Relaxed structures: Li2MgNi3H9

Biaxial strain was applied to Li2MgNi3H9 in the (0001) plane. Positive strain is tensile. Indices refer to the conventional cell of the ordered crystal (P-3m1). On the cubic axes of the simpler crystal in which Mg and Li aren't told apart, (0001) is of the type {111}. The atoms and the rest of the lattice relaxed, so that the only stress is the imposed one.

Li2MgNi3H9 (P-3m1), relaxed in vdW-DF-C09 (SIESTA):
{"group": "P-3m1", "cell": {"a": 4.604, "c": 5.636}, "sites": [["H", "3e", 0, 0.5, 0], ["H", "6i", 0.1675, 0.3351, 0.6646], ["Li", "2d", "1/3", "2/3", 0.3473], ["Mg", "1a", 0, 0, 0], ["Ni", "1b", 0, 0, 0.5], ["Ni", "2d", "1/3", "2/3", 0.8352]]}

Li2MgNi3H9 (P-3m1), -3% biaxial strain in the (0001) plane, relaxed in r2SCAN (VASP):
{"group": "P-3m1", "cell": {"a": 4.456, "c": 5.765}, "sites": [["H", "3e", 0, 0.5, 0], ["H", "6i", 0.167, 0.3341, 0.6655], ["Li", "2d", "1/3", "2/3", 0.3536], ["Mg", "1a", 0, 0, 0], ["Ni", "1b", 0, 0, 0.5], ["Ni", "2d", "1/3", "2/3", 0.8341]]}

Li2MgNi3H9 (P-3m1), -3% biaxial strain in the (0001) plane, relaxed in PBEsol (VASP):
{"group": "P-3m1", "cell": {"a": 4.452, "c": 5.77}, "sites": [["H", "3e", 0, 0.5, 0], ["H", "6i", 0.1678, 0.3357, 0.6639], ["Li", "2d", "1/3", "2/3", 0.3519], ["Mg", "1a", 0, 0, 0], ["Ni", "1b", 0, 0, 0.5], ["Ni", "2d", "1/3", "2/3", 0.834]]}

Li2MgNi3H9 (P-3m1), -1.5% biaxial strain in the (0001) plane, relaxed in r2SCAN (VASP):
{"group": "P-3m1", "cell": {"a": 4.525, "c": 5.69}, "sites": [["H", "3e", 0, 0.5, 0], ["H", "6i", 0.1669, 0.3339, 0.6659], ["Li", "2d", "1/3", "2/3", 0.3534], ["Mg", "1a", 0, 0, 0], ["Ni", "1b", 0, 0, 0.5], ["Ni", "2d", "1/3", "2/3", 0.8348]]}

Li2MgNi3H9 (P-3m1), -1.5% biaxial strain in the (0001) plane, relaxed in PBEsol (VASP):
{"group": "P-3m1", "cell": {"a": 4.521, "c": 5.689}, "sites": [["H", "3e", 0, 0.5, 0], ["H", "6i", 0.1678, 0.3356, 0.3359], ["Li", "2d", "1/3", "2/3", 0.6504], ["Mg", "1a", 0, 0, 0], ["Ni", "1b", 0, 0, 0.5], ["Ni", "2d", "1/3", "2/3", 0.1655]]}

Li2MgNi3H9 (P-3m1), +1.5% biaxial strain in the (0001) plane, relaxed in r2SCAN (VASP):
{"group": "P-3m1", "cell": {"a": 4.662, "c": 5.55}, "sites": [["H", "3e", 0, 0.5, 0], ["H", "6i", 0.1667, 0.3335, 0.3335], ["Li", "2d", "1/3", "2/3", 0.6513], ["Mg", "1a", 0, 0, 0], ["Ni", "1b", 0, 0, 0.5], ["Ni", "2d", "1/3", "2/3", 0.1643]]}

Li2MgNi3H9 (P-3m1), +1.5% biaxial strain in the (0001) plane, relaxed in PBEsol (VASP):
{"group": "P-3m1", "cell": {"a": 4.658, "c": 5.544}, "sites": [["H", "3e", 0, 0.5, 0], ["H", "6i", 0.1675, 0.335, 0.3352], ["Li", "2d", "1/3", "2/3", 0.6541], ["Mg", "1a", 0, 0, 0], ["Ni", "1b", 0, 0, 0.5], ["Ni", "2d", "1/3", "2/3", 0.1646]]}

Li2MgNi3H9 (P-3m1), +3% biaxial strain in the (0001) plane, relaxed in r2SCAN (VASP):
{"group": "P-3m1", "cell": {"a": 4.731, "c": 5.487}, "sites": [["H", "3e", 0, 0.5, 0], ["H", "6i", 0.1665, 0.333, 0.6669], ["Li", "2d", "1/3", "2/3", 0.3459], ["Mg", "1a", 0, 0, 0], ["Ni", "1b", 0, 0, 0.5], ["Ni", "2d", "1/3", "2/3", 0.836]]}

Li2MgNi3H9 (P-3m1), +3% biaxial strain in the (0001) plane, relaxed in PBEsol (VASP):
{"group": "P-3m1", "cell": {"a": 4.727, "c": 5.48}, "sites": [["H", "3e", 0, 0.5, 0], ["H", "6i", 0.1673, 0.3346, 0.3348], ["Li", "2d", "1/3", "2/3", 0.6555], ["Mg", "1a", 0, 0, 0], ["Ni", "1b", 0, 0, 0.5], ["Ni", "2d", "1/3", "2/3", 0.1642]]}

Li2MgNi3H9 (P-3m1), +3% biaxial strain in the (0001) plane, relaxed in vdW-DF-C09 (SIESTA):
{"group": "P-3m1", "cell": {"a": 4.743, "c": 5.5}, "sites": [["H", "3e", 0, 0.5, 0], ["H", "6i", 0.1671, 0.3343, 0.3347], ["Li", "2d", "1/3", "2/3", 0.6564], ["Mg", "1a", 0, 0, 0], ["Ni", "1b", 0, 0, 0.5], ["Ni", "2d", "1/3", "2/3", 0.1639]]}

Li2MgNi3H9 (P-3m1), +3% biaxial strain in the (0001) plane, other dimensions held, relaxed in r2SCAN (VASP):
{"group": "P-3m1", "cell": {"a": 4.731, "c": 5.616}, "sites": [["H", "3e", 0, 0.5, 0], ["H", "6i", 0.1663, 0.3326, 0.6674], ["Li", "2d", "1/3", "2/3", 0.347], ["Mg", "1a", 0, 0, 0], ["Ni", "1b", 0, 0, 0.5], ["Ni", "2d", "1/3", "2/3", 0.8361]]}

Li2MgNi3H9 (P-3m1), +3% biaxial strain in the (0001) plane, other dimensions held, relaxed in PBEsol (VASP):
{"group": "P-3m1", "cell": {"a": 4.727, "c": 5.614}, "sites": [["H", "3e", 0, 0.5, 0], ["H", "6i", 0.167, 0.3341, 0.3342], ["Li", "2d", "1/3", "2/3", 0.653], ["Mg", "1a", 0, 0, 0], ["Ni", "1b", 0, 0, 0.5], ["Ni", "2d", "1/3", "2/3", 0.1641]]}
